Relaxed crystal structures

Ni2HfAl (Fm-3m), relaxed in r2SCAN:
{"group": "Fm-3m", "cell": {"a": 6.042}, "sites": [["Hf", "4a", 0, 0, 0], ["Ni", "8c", 0.25, 0.25, 0.25], ["Al", "4b", 0.5, 0.5, 0.5]]}

HfIr2Zn (Fm-3m), relaxed in r2SCAN:
{"group": "Fm-3m", "cell": {"a": 6.269}, "sites": [["Hf", "4a", 0, 0, 0], ["Ir", "8c", 0.25, 0.25, 0.25], ["Zn", "4b", 0.5, 0.5, 0.5]]}

Os2HfAl (Fm-3m), relaxed in r2SCAN:
{"group": "Fm-3m", "cell": {"a": 6.268}, "sites": [["Hf", "4a", 0, 0, 0], ["Os", "8c", 0.25, 0.25, 0.25], ["Al", "4b", 0.5, 0.5, 0.5]]}

ScHfOs2 (Fm-3m), relaxed in r2SCAN:
{"group": "Fm-3m", "cell": {"a": 6.44}, "sites": [["Hf", "4a", 0, 0, 0], ["Os", "8c", 0.25, 0.25, 0.25], ["Sc", "4b", 0.5, 0.5, 0.5]]}

Hf2ReOs (Fm-3m), relaxed in PBEsol:
{"group": "Fm-3m", "cell": {"a": 6.462}, "sites": [["Re", "4a", 0, 0, 0], ["Hf", "8c", 0.25, 0.25, 0.25], ["Os", "4b", 0.5, 0.5, 0.5]]}

LiHfRh2 (Fm-3m), relaxed in r2SCAN:
{"group": "Fm-3m", "cell": {"a": 6.19}, "sites": [["Hf", "4a", 0, 0, 0], ["Rh", "8c", 0.25, 0.25, 0.25], ["Li", "4b", 0.5, 0.5, 0.5]]}

MgHfOs2 (Fm-3m), relaxed in PBEsol:
{"group": "Fm-3m", "cell": {"a": 6.322}, "sites": [["Hf", "4a", 0, 0, 0], ["Os", "8c", 0.25, 0.25, 0.25], ["Mg", "4b", 0.5, 0.5, 0.5]]}

MgHfOs2 (Fm-3m), relaxed in r2SCAN:
{"group": "Fm-3m", "cell": {"a": 6.351}, "sites": [["Hf", "4a", 0, 0, 0], ["Os", "8c", 0.25, 0.25, 0.25], ["Mg", "4b", 0.5, 0.5, 0.5]]}

MgHfIr2 (Fm-3m), relaxed in PBEsol:
{"group": "Fm-3m", "cell": {"a": 6.321}, "sites": [["Hf", "4a", 0, 0, 0], ["Ir", "8c", 0.25, 0.25, 0.25], ["Mg", "4b", 0.5, 0.5, 0.5]]}

HfCu2Zn (Fm-3m), relaxed in r2SCAN:
{"group": "Fm-3m", "cell": {"a": 6.117}, "sites": [["Hf", "4a", 0, 0, 0], ["Cu", "8c", 0.25, 0.25, 0.25], ["Zn", "4b", 0.5, 0.5, 0.5]]}
